Relaxed structures from a DFT study of SiH3(NMe2) adsorbed on fluorinated wurtzite ZnO(10-10), with 11.9 F per nm²

They can include metastable forms and reference structures, such as a clean host or a free molecule. Learned potentials proposed many of the starting structures, and made any amorphous part.

A slab (C2F32H9NO48SiZn64), relaxed in r2SCAN+rVV10 with the first 72 atoms held:
157
Lattice="12.9027 0 0 0 10.3924 0 0 0 34" pbc="T T F"
F 0.228 5.084 5
F 6.679 5.086 5.002
F 0.231 10.291 5
F 6.679 10.28 5.001
F 3.348 4.795 5.56
F 9.8 4.792 5.567
F 3.35 9.99 5.565
F 9.803 9.985 5.575
Zn 5.143 0.086 6.165
Zn 11.598 0.092 6.163
Zn 5.142 5.278 6.165
Zn 11.596 5.282 6.166
Zn 1.609 5.006 6.352
Zn 8.059 5.004 6.354
Zn 1.609 10.204 6.354
Zn 8.057 10.197 6.355
O 4.894 1.881 6.752
O 11.345 1.885 6.753
O 4.891 7.072 6.755
O 11.343 7.074 6.755
F 1.657 1.815 6.924
F 8.106 1.809 6.923
F 1.655 7.01 6.924
F 8.105 7.008 6.924
Zn 6.365 2.623 7.646
Zn 12.816 2.628 7.646
O 0.067 4.546 7.565
O 6.515 4.541 7.564
Zn 6.362 7.818 7.645
Zn 12.815 7.821 7.645
O 0.065 9.74 7.562
O 6.511 9.736 7.564
Zn 3.394 2.386 7.68
Zn 9.843 2.387 7.68
Zn 3.392 7.582 7.68
Zn 9.842 7.583 7.68
F 2.96 4.326 7.984
F 9.396 4.321 7.989
F 2.952 9.521 7.987
F 9.393 9.515 7.994
Zn 0.012 5.168 9.414
Zn 6.463 5.165 9.413
Zn 0.011 10.362 9.412
Zn 6.462 10.361 9.413
O 0.015 1.943 9.505
O 6.466 1.941 9.506
O 0.015 7.141 9.506
O 6.466 7.138 9.506
O 3.229 1.921 9.574
O 9.68 1.92 9.573
O 3.228 7.118 9.574
O 9.68 7.115 9.574
Zn 3.212 5.186 9.766
Zn 9.664 5.185 9.766
Zn 3.213 10.382 9.767
Zn 9.664 10.382 9.767
Zn 1.595 2.583 10.441
Zn 4.875 2.57 10.447
Zn 8.046 2.583 10.441
Zn 11.327 2.569 10.447
Zn 1.595 7.781 10.441
Zn 4.876 7.765 10.447
Zn 8.047 7.78 10.441
Zn 11.326 7.766 10.447
O 1.552 4.545 10.519
O 4.884 4.542 10.481
O 8.002 4.544 10.52
O 11.336 4.541 10.481
O 1.551 9.742 10.519
O 4.884 9.737 10.481
O 8.002 9.741 10.52
O 11.336 9.738 10.481
O 4.874 1.947 12.341
O 7.999 1.949 12.305
O 11.331 1.949 12.34
O 1.554 1.958 12.312
Zn 11.342 5.18 12.349
O 8.071 7.149 12.29
O 11.365 7.148 12.313
O 1.576 7.163 12.317
Zn 4.891 10.367 12.344
Zn 11.332 10.365 12.349
Zn 1.556 5.199 12.375
Zn 4.904 5.177 12.35
Zn 8.007 5.192 12.385
O 4.908 7.159 12.358
Zn 1.562 10.386 12.375
Zn 8.005 10.38 12.379
Zn 3.211 2.632 13.049
Zn 9.657 2.613 13.043
Zn 3.231 7.767 13.107
Zn 9.7 7.775 13.098
O 9.678 4.548 13.227
O 3.226 4.568 13.221
O 3.229 9.721 13.229
O 9.664 9.726 13.221
O 0 4.543 13.332
O 6.448 4.543 13.332
O 6.437 9.726 13.349
O 12.9 9.747 13.329
Zn 0.005 2.574 13.409
Zn 6.461 2.587 13.403
Zn 0.013 7.772 13.394
Zn 6.52 7.751 13.397
F 2.955 1.799 14.847
F 9.43 1.774 14.834
F 2.962 6.973 14.929
F 9.982 6.987 14.893
Zn 3.395 5.027 15.124
Zn 9.824 4.988 15.127
O 6.956 7.031 15.105
Zn 3.35 10.212 15.086
Zn 9.802 10.21 15.105
Zn 6.325 -0.001 15.182
Zn 12.754 0.038 15.179
O 6.519 1.928 15.229
Zn 12.781 5.216 15.189
Zn 6.361 5.258 15.227
O 0.029 7.137 15.232
O 0.044 1.955 15.261
F 1.655 4.43 15.894
F 8.129 4.358 15.912
F 1.618 9.663 15.881
O 4.888 4.431 16.02
F 8.073 9.736 15.967
O 11.316 4.471 16.093
O 11.281 9.692 16.063
O 4.795 9.987 16.208
Zn 1.586 2.432 16.449
Zn 8.042 2.381 16.453
Zn 5.11 2.611 16.548
Zn 1.438 7.667 16.467
Zn 11.398 7.838 16.522
Zn 11.561 2.672 16.649
Zn 7.905 7.728 16.558
F 3.316 2.233 17.298
F 9.774 2.165 17.283
F 9.609 7.52 17.35
F 3.06 7.664 17.465
Zn 4.7 8.762 17.633
F 6.62 2.402 17.8
F 0.21 2.47 17.826
F 12.898 7.716 17.788
F 6.472 8.004 17.849
H 2.008 10.264 18.522
H 4.478 1.067 18.97
H 6.016 0.274 19.356
N 4.301 9.421 19.519
C 4.965 0.355 19.637
Si 2.524 9.584 19.728
H 1.962 8.239 19.931
H 5.959 8.383 20.317
H 4.429 7.49 20.379
C 4.888 8.472 20.498
H 4.9 0.727 20.664
H 2.321 0.039 20.93
H 4.726 8.824 21.522

A slab (C2F32H9NO48SiZn64), relaxed in r2SCAN+rVV10 with the first 72 atoms held:
157
Lattice="12.9027 0 0 0 10.3924 0 0 0 34" pbc="T T F"
F 0.228 5.084 5
F 6.679 5.086 5.002
F 0.231 10.291 5
F 6.679 10.28 5.001
F 3.348 4.795 5.56
F 9.8 4.792 5.567
F 3.35 9.99 5.565
F 9.803 9.985 5.575
Zn 5.143 0.086 6.165
Zn 11.598 0.092 6.163
Zn 5.142 5.278 6.165
Zn 11.596 5.282 6.166
Zn 1.609 5.006 6.352
Zn 8.059 5.004 6.354
Zn 1.609 10.204 6.354
Zn 8.057 10.197 6.355
O 4.894 1.881 6.752
O 11.345 1.885 6.753
O 4.891 7.072 6.755
O 11.343 7.074 6.755
F 1.657 1.815 6.924
F 8.106 1.809 6.923
F 1.655 7.01 6.924
F 8.105 7.008 6.924
Zn 6.365 2.623 7.646
Zn 12.816 2.628 7.646
O 0.067 4.546 7.565
O 6.515 4.541 7.564
Zn 6.362 7.818 7.645
Zn 12.815 7.821 7.645
O 0.065 9.74 7.562
O 6.511 9.736 7.564
Zn 3.394 2.386 7.68
Zn 9.843 2.387 7.68
Zn 3.392 7.582 7.68
Zn 9.842 7.583 7.68
F 2.96 4.326 7.984
F 9.396 4.321 7.989
F 2.952 9.521 7.987
F 9.393 9.515 7.994
Zn 0.012 5.168 9.414
Zn 6.463 5.165 9.413
Zn 0.011 10.362 9.412
Zn 6.462 10.361 9.413
O 0.015 1.943 9.505
O 6.466 1.941 9.506
O 0.015 7.141 9.506
O 6.466 7.138 9.506
O 3.229 1.921 9.574
O 9.68 1.92 9.573
O 3.228 7.118 9.574
O 9.68 7.115 9.574
Zn 3.212 5.186 9.766
Zn 9.664 5.185 9.766
Zn 3.213 10.382 9.767
Zn 9.664 10.382 9.767
Zn 1.595 2.583 10.441
Zn 4.875 2.57 10.447
Zn 8.046 2.583 10.441
Zn 11.327 2.569 10.447
Zn 1.595 7.781 10.441
Zn 4.876 7.765 10.447
Zn 8.047 7.78 10.441
Zn 11.326 7.766 10.447
O 1.552 4.545 10.519
O 4.884 4.542 10.481
O 8.002 4.544 10.52
O 11.336 4.541 10.481
O 1.551 9.742 10.519
O 4.884 9.737 10.481
O 8.002 9.741 10.52
O 11.336 9.738 10.481
O 1.621 1.953 12.289
O 4.915 1.952 12.313
O 8.028 1.967 12.316
Zn 4.882 5.167 12.35
Zn 11.341 5.171 12.345
O 1.547 7.144 12.305
O 4.879 7.144 12.34
O 11.325 7.142 12.341
O 8.005 7.155 12.312
Zn 4.889 10.376 12.349
Zn 8.008 0.003 12.375
O 11.361 1.963 12.357
Zn 1.554 5.183 12.379
Zn 8.014 5.191 12.375
Zn 1.556 10.388 12.385
Zn 11.356 10.374 12.35
Zn 3.205 7.808 13.044
Zn 9.663 7.83 13.048
Zn 3.249 2.577 13.099
Zn 9.684 2.572 13.104
O 3.213 4.528 13.221
O 9.68 4.526 13.235
O 3.226 9.742 13.228
O 9.678 9.765 13.221
O 6.451 4.551 13.333
O 6.45 9.742 13.333
O 12.9 9.738 13.331
Zn 0.07 2.555 13.396
Zn 6.465 2.576 13.394
O 12.887 4.53 13.352
Zn 0.009 7.782 13.402
Zn 6.454 7.772 13.405
F 2.977 6.967 14.835
F 9.407 6.994 14.844
F 3.537 1.789 14.892
F 9.418 1.781 14.924
O 0.515 1.832 15.099
Zn 3.35 5.011 15.106
Zn 9.799 5.016 15.091
Zn 3.37 10.184 15.128
Zn 9.85 10.229 15.123
Zn 6.326 0.025 15.188
Zn 12.816 0.063 15.226
O 6.485 1.946 15.233
Zn 6.306 5.235 15.183
Zn 12.772 5.195 15.187
O 0.065 7.124 15.229
O 6.49 7.153 15.257
F 8.072 4.486 15.918
F 1.677 9.55 15.915
F 8.106 9.635 15.888
F 1.619 4.538 15.968
O 11.342 9.631 16.02
O 4.83 4.498 16.063
O 4.865 9.669 16.093
O 11.243 4.798 16.22
Zn 8.032 7.64 16.436
Zn 7.896 2.472 16.469
Zn 4.953 2.646 16.527
Zn 1.587 7.574 16.454
Zn 11.558 7.81 16.546
Zn 1.459 2.528 16.557
Zn 5.107 7.869 16.649
F 3.164 2.325 17.349
F 3.319 7.365 17.284
F 9.76 7.447 17.291
F 9.52 2.459 17.454
Zn 11.154 3.555 17.63
F 6.455 2.52 17.79
F 0.019 2.784 17.841
F 0.16 7.58 17.801
F 6.663 7.667 17.82
H 9.503 5.753 18.752
H 11.901 5.974 19.121
H 8.661 4.245 19.188
N 10.758 4.226 19.513
C 9.451 4.939 19.476
H 12.801 4.65 19.878
C 11.847 5.177 19.864
H 9.585 1.981 20.253
H 9.216 5.363 20.458
H 12.016 2.165 20.556
Si 10.71 2.848 20.648
H 11.665 5.626 20.846
H 10.5 3.404 22.009

A slab (C2F32H9NO48SiZn64), relaxed in r2SCAN+rVV10 with the first 72 atoms held:
157
Lattice="12.9027 0 0 0 10.3924 0 0 0 34" pbc="T T F"
F 0.228 5.084 5
F 6.679 5.086 5.002
F 0.231 10.291 5
F 6.679 10.28 5.001
F 3.348 4.795 5.56
F 9.8 4.792 5.567
F 3.35 9.99 5.565
F 9.803 9.985 5.575
Zn 5.143 0.086 6.165
Zn 11.598 0.092 6.163
Zn 5.142 5.278 6.165
Zn 11.596 5.282 6.166
Zn 1.609 5.006 6.352
Zn 8.059 5.004 6.354
Zn 1.609 10.204 6.354
Zn 8.057 10.197 6.355
O 4.894 1.881 6.752
O 11.345 1.885 6.753
O 4.891 7.072 6.755
O 11.343 7.074 6.755
F 1.657 1.815 6.924
F 8.106 1.809 6.923
F 1.655 7.01 6.924
F 8.105 7.008 6.924
Zn 6.365 2.623 7.646
Zn 12.816 2.628 7.646
O 0.067 4.546 7.565
O 6.515 4.541 7.564
Zn 6.362 7.818 7.645
Zn 12.815 7.821 7.645
O 0.065 9.74 7.562
O 6.511 9.736 7.564
Zn 3.394 2.386 7.68
Zn 9.843 2.387 7.68
Zn 3.392 7.582 7.68
Zn 9.842 7.583 7.68
F 2.96 4.326 7.984
F 9.396 4.321 7.989
F 2.952 9.521 7.987
F 9.393 9.515 7.994
Zn 0.012 5.168 9.414
Zn 6.463 5.165 9.413
Zn 0.011 10.362 9.412
Zn 6.462 10.361 9.413
O 0.015 1.943 9.505
O 6.466 1.941 9.506
O 0.015 7.141 9.506
O 6.466 7.138 9.506
O 3.229 1.921 9.574
O 9.68 1.92 9.573
O 3.228 7.118 9.574
O 9.68 7.115 9.574
Zn 3.212 5.186 9.766
Zn 9.664 5.185 9.766
Zn 3.213 10.382 9.767
Zn 9.664 10.382 9.767
Zn 1.595 2.583 10.441
Zn 4.875 2.57 10.447
Zn 8.046 2.583 10.441
Zn 11.327 2.569 10.447
Zn 1.595 7.781 10.441
Zn 4.876 7.765 10.447
Zn 8.047 7.78 10.441
Zn 11.326 7.766 10.447
O 1.552 4.545 10.519
O 4.884 4.542 10.481
O 8.002 4.544 10.52
O 11.336 4.541 10.481
O 1.551 9.742 10.519
O 4.884 9.737 10.481
O 8.002 9.741 10.52
O 11.336 9.738 10.481
O 4.888 1.938 12.332
O 1.57 1.975 12.344
O 8.004 1.954 12.316
O 11.333 1.957 12.345
Zn 11.329 5.195 12.344
O 8.069 7.146 12.277
O 1.575 7.16 12.319
O 11.373 7.161 12.313
Zn 4.887 10.358 12.345
Zn 11.335 10.371 12.347
Zn 1.55 0.005 12.365
Zn 1.554 5.195 12.379
Zn 4.894 5.163 12.358
Zn 7.976 5.194 12.384
O 4.914 7.145 12.364
Zn 8.019 10.384 12.369
Zn 9.662 2.635 13.042
Zn 3.236 2.618 13.08
Zn 3.236 7.755 13.106
Zn 9.693 7.773 13.081
O 3.216 4.559 13.244
O 9.66 4.567 13.216
O 3.208 9.711 13.181
O 9.672 9.726 13.214
O 6.434 4.505 13.335
O 12.888 4.57 13.336
O 6.454 9.723 13.314
O 12.899 9.765 13.342
Zn -0.001 2.608 13.406
Zn 6.458 2.555 13.415
Zn 0.02 7.785 13.401
Zn 6.524 7.752 13.41
F 9.411 1.763 14.825
F 3.358 1.744 14.893
F 10.045 7.032 14.881
O 7.111 6.93 15.03
F 2.95 6.999 14.953
Zn 3.348 5.063 15.146
Zn 9.743 5.063 15.109
Zn 3.341 10.093 15.064
Zn 9.802 10.18 15.098
Zn 12.758 0.055 15.189
Zn 6.34 5.243 15.228
Zn 12.711 5.284 15.18
Zn 6.316 10.353 15.164
O 6.465 1.895 15.291
O 0.023 1.983 15.261
O 0.044 7.191 15.253
F 8.102 4.314 15.919
F 1.585 4.526 15.896
O 4.846 9.501 15.936
F 1.617 9.72 15.932
F 8.07 9.69 15.939
O 4.86 4.415 15.998
O 11.247 4.474 16.027
O 11.28 9.739 16.089
Zn 8.036 2.355 16.391
Zn 4.853 2.562 16.356
Zn 1.366 2.564 16.531
Zn 1.441 7.692 16.531
Zn 11.402 7.883 16.548
Zn 11.426 2.689 16.622
Zn 7.899 7.682 16.558
F 9.708 2.103 17.295
F 3.052 2.504 17.307
F 9.617 7.516 17.341
H 4.97 1.226 17.574
F 3.035 7.727 17.56
Zn 4.759 8.691 17.642
F 6.446 7.712 17.817
F 12.876 7.702 17.816
F 12.889 2.525 17.882
F 6.87 2.397 18.029
H 7.099 0.096 18.439
H 3.019 0.517 18.702
Si 5.933 0.964 18.726
N 4.814 9.914 19.222
C 3.449 10.378 19.552
H 2.808 9.53 19.799
H 5.789 1.709 19.996
H 6.391 8.858 20.151
H 3.473 0.67 20.408
C 5.395 9.227 20.393
H 4.771 8.378 20.682
H 5.458 9.913 21.247

A slab (C2F32H9NO48SiZn64), relaxed in r2SCAN+rVV10 with the first 72 atoms held:
157
Lattice="12.9027 0 0 0 10.3924 0 0 0 34" pbc="T T F"
F 0.228 5.084 5
F 6.679 5.086 5.002
F 0.231 10.291 5
F 6.679 10.28 5.001
F 3.348 4.795 5.56
F 9.8 4.792 5.567
F 3.35 9.99 5.565
F 9.803 9.985 5.575
Zn 5.143 0.086 6.165
Zn 11.598 0.092 6.163
Zn 5.142 5.278 6.165
Zn 11.596 5.282 6.166
Zn 1.609 5.006 6.352
Zn 8.059 5.004 6.354
Zn 1.609 10.204 6.354
Zn 8.057 10.197 6.355
O 4.894 1.881 6.752
O 11.345 1.885 6.753
O 4.891 7.072 6.755
O 11.343 7.074 6.755
F 1.657 1.815 6.924
F 8.106 1.809 6.923
F 1.655 7.01 6.924
F 8.105 7.008 6.924
Zn 6.365 2.623 7.646
Zn 12.816 2.628 7.646
O 0.067 4.546 7.565
O 6.515 4.541 7.564
Zn 6.362 7.818 7.645
Zn 12.815 7.821 7.645
O 0.065 9.74 7.562
O 6.511 9.736 7.564
Zn 3.394 2.386 7.68
Zn 9.843 2.387 7.68
Zn 3.392 7.582 7.68
Zn 9.842 7.583 7.68
F 2.96 4.326 7.984
F 9.396 4.321 7.989
F 2.952 9.521 7.987
F 9.393 9.515 7.994
Zn 0.012 5.168 9.414
Zn 6.463 5.165 9.413
Zn 0.011 10.362 9.412
Zn 6.462 10.361 9.413
O 0.015 1.943 9.505
O 6.466 1.941 9.506
O 0.015 7.141 9.506
O 6.466 7.138 9.506
O 3.229 1.921 9.574
O 9.68 1.92 9.573
O 3.228 7.118 9.574
O 9.68 7.115 9.574
Zn 3.212 5.186 9.766
Zn 9.664 5.185 9.766
Zn 3.213 10.382 9.767
Zn 9.664 10.382 9.767
Zn 1.595 2.583 10.441
Zn 4.875 2.57 10.447
Zn 8.046 2.583 10.441
Zn 11.327 2.569 10.447
Zn 1.595 7.781 10.441
Zn 4.876 7.765 10.447
Zn 8.047 7.78 10.441
Zn 11.326 7.766 10.447
O 1.552 4.545 10.519
O 4.884 4.542 10.481
O 8.002 4.544 10.52
O 11.336 4.541 10.481
O 1.551 9.742 10.519
O 4.884 9.737 10.481
O 8.002 9.741 10.52
O 11.336 9.738 10.481
O 1.546 1.955 12.315
O 4.89 1.96 12.348
O 8.005 1.968 12.312
O 11.345 1.958 12.347
Zn 4.894 5.173 12.348
Zn 11.363 5.174 12.346
O 11.343 7.149 12.343
O 1.548 7.152 12.31
O 4.893 7.15 12.345
O 8.002 7.167 12.31
Zn 4.91 10.378 12.34
Zn 11.354 10.377 12.345
Zn 8.02 0.005 12.374
Zn 1.573 5.186 12.38
Zn 8.016 5.204 12.365
Zn 1.565 10.382 12.378
Zn 9.671 2.611 13.049
Zn 9.671 7.809 13.041
Zn 3.208 2.582 13.073
Zn 3.212 7.796 13.051
O 3.236 4.522 13.217
O 9.681 4.551 13.197
O 3.244 9.735 13.192
O 9.684 9.745 13.212
O 0.011 4.532 13.331
O 6.461 4.558 13.329
O 0 9.745 13.335
O 6.461 9.764 13.345
Zn 0.019 2.562 13.446
Zn 6.468 2.588 13.416
Zn 0.015 7.774 13.425
Zn 6.466 7.794 13.411
F 9.43 1.762 14.839
F 2.957 6.913 14.822
F 9.409 6.982 14.836
F 2.941 1.733 14.865
Zn 3.39 4.957 15.117
Zn 9.829 5.034 15.079
Zn 3.407 10.191 15.087
Zn 9.855 10.2 15.105
Zn 12.82 0.036 15.199
Zn 6.354 0.056 15.201
Zn 12.82 5.191 15.191
Zn 6.379 5.272 15.164
O 0.04 1.956 15.31
O 6.525 1.976 15.271
O 0.048 7.114 15.263
O 6.534 7.187 15.266
F 1.668 9.496 15.716
F 1.662 4.383 15.877
F 8.112 4.438 15.877
F 8.117 9.658 15.9
O 11.293 4.535 16.056
O 4.906 4.567 16.077
O 4.873 9.699 16.078
O 11.332 9.678 16.064
Zn 1.615 7.577 16.427
Zn 8.076 2.438 16.462
Zn 8.067 7.659 16.479
Zn 1.584 2.363 16.582
Zn 11.549 2.739 16.627
Zn 5.189 2.773 16.646
Zn 5.141 7.89 16.625
Zn 11.588 7.874 16.621
F 3.353 7.388 17.247
F 9.793 2.207 17.281
F 3.412 2.367 17.283
F 9.8 7.423 17.273
H 1.507 0.671 17.568
F 6.707 2.545 17.833
F 0.146 2.816 17.85
F 0.247 7.785 17.797
F 6.672 7.758 17.824
H 4.468 9.2 18.895
Si 1.491 0.543 19.11
H 4.234 0.537 19.196
H 0.105 0.169 19.452
H 2.583 7.626 19.509
H 1.918 1.867 19.598
N 2.565 9.731 19.64
C 3.999 9.93 19.568
H 1.088 8.329 20.142
C 2.171 8.425 20.135
H 4.46 9.811 20.555
H 2.545 8.282 21.156

A slab (C2F32H9NO48SiZn64), relaxed in r2SCAN+rVV10 with the first 72 atoms held:
157
Lattice="12.9027 0 0 0 10.3924 0 0 0 34" pbc="T T F"
F 0.228 5.084 5
F 6.679 5.086 5.002
F 0.231 10.291 5
F 6.679 10.28 5.001
F 3.348 4.795 5.56
F 9.8 4.792 5.567
F 3.35 9.99 5.565
F 9.803 9.985 5.575
Zn 5.143 0.086 6.165
Zn 11.598 0.092 6.163
Zn 5.142 5.278 6.165
Zn 11.596 5.282 6.166
Zn 1.609 5.006 6.352
Zn 8.059 5.004 6.354
Zn 1.609 10.204 6.354
Zn 8.057 10.197 6.355
O 4.894 1.881 6.752
O 11.345 1.885 6.753
O 4.891 7.072 6.755
O 11.343 7.074 6.755
F 1.657 1.815 6.924
F 8.106 1.809 6.923
F 1.655 7.01 6.924
F 8.105 7.008 6.924
Zn 6.365 2.623 7.646
Zn 12.816 2.628 7.646
O 0.067 4.546 7.565
O 6.515 4.541 7.564
Zn 6.362 7.818 7.645
Zn 12.815 7.821 7.645
O 0.065 9.74 7.562
O 6.511 9.736 7.564
Zn 3.394 2.386 7.68
Zn 9.843 2.387 7.68
Zn 3.392 7.582 7.68
Zn 9.842 7.583 7.68
F 2.96 4.326 7.984
F 9.396 4.321 7.989
F 2.952 9.521 7.987
F 9.393 9.515 7.994
Zn 0.012 5.168 9.414
Zn 6.463 5.165 9.413
Zn 0.011 10.362 9.412
Zn 6.462 10.361 9.413
O 0.015 1.943 9.505
O 6.466 1.941 9.506
O 0.015 7.141 9.506
O 6.466 7.138 9.506
O 3.229 1.921 9.574
O 9.68 1.92 9.573
O 3.228 7.118 9.574
O 9.68 7.115 9.574
Zn 3.212 5.186 9.766
Zn 9.664 5.185 9.766
Zn 3.213 10.382 9.767
Zn 9.664 10.382 9.767
Zn 1.595 2.583 10.441
Zn 4.875 2.57 10.447
Zn 8.046 2.583 10.441
Zn 11.327 2.569 10.447
Zn 1.595 7.781 10.441
Zn 4.876 7.765 10.447
Zn 8.047 7.78 10.441
Zn 11.326 7.766 10.447
O 1.552 4.545 10.519
O 4.884 4.542 10.481
O 8.002 4.544 10.52
O 11.336 4.541 10.481
O 1.551 9.742 10.519
O 4.884 9.737 10.481
O 8.002 9.741 10.52
O 11.336 9.738 10.481
O 1.613 1.927 12.275
O 8.012 1.93 12.308
O 11.362 1.934 12.31
O 4.905 1.955 12.325
Zn 11.326 5.236 12.325
O 1.529 7.144 12.307
O 4.888 7.114 12.339
O 8.043 7.193 12.338
Zn 4.92 10.382 12.328
Zn 4.881 5.136 12.36
Zn 1.56 5.183 12.373
Zn 8.008 5.227 12.361
O 11.296 7.2 12.361
Zn 11.325 10.347 12.38
Zn 1.543 10.361 12.389
Zn 8.059 10.354 12.414
Zn 9.685 2.57 13.004
Zn 3.21 7.775 13.024
Zn 3.234 2.556 13.093
O 3.202 4.504 13.226
O 9.68 4.526 13.157
Zn 9.658 7.915 13.157
O 3.251 9.712 13.152
Zn 0.043 2.584 13.306
O 6.468 4.517 13.313
O 12.867 4.563 13.321
O 6.453 9.722 13.316
Zn 6.474 2.541 13.411
Zn 0.004 7.756 13.425
Zn 6.457 7.757 13.418
O 12.885 9.716 13.352
O 9.708 9.849 13.417
F 2.885 6.908 14.799
F 3.333 1.704 14.9
F 9.555 2.099 14.901
F 9.545 6.877 14.869
Zn 9.733 4.856 15.028
Zn 3.472 10.077 15.042
O 0.374 1.971 15.056
Zn 3.296 4.972 15.125
Zn 12.863 0.132 15.189
O 6.428 1.888 15.249
Zn 12.82 5.072 15.194
Zn 6.302 5.166 15.164
O 6.5 7.071 15.245
Zn 6.362 10.351 15.196
O 12.889 7.026 15.27
Zn 9.782 0.1 15.42
F 1.703 9.424 15.583
F 8.091 9.392 15.677
F 8.054 4.354 15.912
F 1.605 4.42 16.01
O 4.806 4.485 16.043
O 4.895 9.578 16.087
O 11.215 4.616 16.164
O 11.395 9.734 16.155
Zn 1.651 2.192 16.399
Zn 1.551 7.609 16.415
Zn 11.461 7.782 16.396
Zn 7.884 2.358 16.525
Zn 8.023 7.539 16.456
Zn 5.002 2.665 16.574
Zn 5.101 7.775 16.653
F 9.068 1.004 17.073
F 3.268 7.32 17.241
H 11.63 2.337 17.287
F 9.776 7.421 17.281
F 0.731 0.708 17.406
F 3.248 2.325 17.378
Si 11.158 3.709 17.562
F 0.122 8.116 17.695
F 6.495 2.649 17.823
F 6.64 7.557 17.817
H 9.713 3.749 17.932
Zn 12.007 10.16 18.039
H 0.595 2.729 18.792
N 12.164 4.358 18.755
H 1.354 4.317 19.068
H 10.909 6.024 19.058
C 0.462 3.709 19.257
H 12.618 6.323 19.393
H 11.411 10.22 19.422
C 11.818 5.581 19.469
H 0.389 3.544 20.337
H 11.644 5.372 20.53

A slab (C2F32H9NO48SiZn64), relaxed in r2SCAN+rVV10 with the first 72 atoms held:
157
Lattice="12.9027 0 0 0 10.3924 0 0 0 34" pbc="T T F"
F 0.228 5.084 5
F 6.679 5.086 5.002
F 0.231 10.291 5
F 6.679 10.28 5.001
F 3.348 4.795 5.56
F 9.8 4.792 5.567
F 3.35 9.99 5.565
F 9.803 9.985 5.575
Zn 5.143 0.086 6.165
Zn 11.598 0.092 6.163
Zn 5.142 5.278 6.165
Zn 11.596 5.282 6.166
Zn 1.609 5.006 6.352
Zn 8.059 5.004 6.354
Zn 1.609 10.204 6.354
Zn 8.057 10.197 6.355
O 4.894 1.881 6.752
O 11.345 1.885 6.753
O 4.891 7.072 6.755
O 11.343 7.074 6.755
F 1.657 1.815 6.924
F 8.106 1.809 6.923
F 1.655 7.01 6.924
F 8.105 7.008 6.924
Zn 6.365 2.623 7.646
Zn 12.816 2.628 7.646
O 0.067 4.546 7.565
O 6.515 4.541 7.564
Zn 6.362 7.818 7.645
Zn 12.815 7.821 7.645
O 0.065 9.74 7.562
O 6.511 9.736 7.564
Zn 3.394 2.386 7.68
Zn 9.843 2.387 7.68
Zn 3.392 7.582 7.68
Zn 9.842 7.583 7.68
F 2.96 4.326 7.984
F 9.396 4.321 7.989
F 2.952 9.521 7.987
F 9.393 9.515 7.994
Zn 0.012 5.168 9.414
Zn 6.463 5.165 9.413
Zn 0.011 10.362 9.412
Zn 6.462 10.361 9.413
O 0.015 1.943 9.505
O 6.466 1.941 9.506
O 0.015 7.141 9.506
O 6.466 7.138 9.506
O 3.229 1.921 9.574
O 9.68 1.92 9.573
O 3.228 7.118 9.574
O 9.68 7.115 9.574
Zn 3.212 5.186 9.766
Zn 9.664 5.185 9.766
Zn 3.213 10.382 9.767
Zn 9.664 10.382 9.767
Zn 1.595 2.583 10.441
Zn 4.875 2.57 10.447
Zn 8.046 2.583 10.441
Zn 11.327 2.569 10.447
Zn 1.595 7.781 10.441
Zn 4.876 7.765 10.447
Zn 8.047 7.78 10.441
Zn 11.326 7.766 10.447
O 1.552 4.545 10.519
O 4.884 4.542 10.481
O 8.002 4.544 10.52
O 11.336 4.541 10.481
O 1.551 9.742 10.519
O 4.884 9.737 10.481
O 8.002 9.741 10.52
O 11.336 9.738 10.481
Zn 11.325 0.04 12.325
O 1.53 1.948 12.307
O 4.888 1.917 12.337
O 8.043 1.996 12.336
Zn 4.919 5.186 12.329
O 1.614 7.126 12.276
O 8.011 7.125 12.306
O 11.362 7.129 12.309
O 4.905 7.151 12.325
Zn 8.01 0.031 12.362
O 11.295 2.004 12.362
Zn 1.544 5.168 12.388
Zn 8.06 5.158 12.415
Zn 11.323 5.151 12.38
Zn 4.881 10.331 12.361
Zn 1.56 10.379 12.373
Zn 3.211 2.579 13.023
Zn 9.685 7.767 13
Zn 3.234 7.756 13.095
Zn 9.656 2.718 13.159
O 3.249 4.516 13.155
O 3.202 9.704 13.229
O 9.681 9.722 13.161
O 6.453 4.524 13.314
O 12.886 4.524 13.35
Zn 0.043 7.78 13.306
O 6.469 9.713 13.314
O 12.866 9.759 13.32
Zn 0.005 2.565 13.422
Zn 6.456 2.559 13.415
O 9.708 4.652 13.42
Zn 6.474 7.738 13.41
F 2.891 1.719 14.802
F 9.512 1.678 14.865
F 3.333 6.903 14.9
F 9.554 7.292 14.893
Zn 3.468 4.885 15.045
Zn 9.733 10.05 15.033
O 0.367 7.164 15.056
Zn 3.295 10.171 15.13
O 6.498 1.877 15.243
Zn 6.357 5.152 15.193
Zn 12.854 5.327 15.187
O 6.424 7.081 15.246
Zn 12.82 10.284 15.186
Zn 6.306 10.363 15.167
O 12.899 1.844 15.264
Zn 9.788 5.302 15.426
F 1.701 4.249 15.61
F 8.092 4.216 15.695
F 8.056 9.538 15.915
F 1.599 9.621 16.008
O 4.808 9.68 16.041
O 4.892 4.381 16.086
O 11.397 4.536 16.161
O 11.217 9.866 16.175
Zn 8.027 2.348 16.448
Zn 1.559 2.417 16.417
Zn 11.474 2.582 16.413
Zn 1.635 7.388 16.405
Zn 7.878 7.541 16.523
Zn 4.995 7.859 16.572
Zn 5.104 2.578 16.653
F 9.105 6.233 17.083
F 3.273 2.119 17.244
F 9.779 2.228 17.275
F 0.696 5.943 17.44
F 3.237 7.525 17.375
H 11.727 7.693 17.421
Si 11.174 9.048 17.631
F 0.134 2.903 17.702
F 6.647 2.363 17.813
F 6.487 7.83 17.82
Zn 11.99 4.972 18.048
H 9.73 9.048 17.99
H 0.748 8.358 18.759
N 12.116 9.799 18.819
H 1.304 10.016 19.074
H 10.679 0.898 19.21
C 0.502 9.294 19.266
H 11.374 4.951 19.423
H 12.347 1.386 19.525
C 11.642 0.552 19.588
H 0.483 9.087 20.341
H 11.523 0.281 20.643
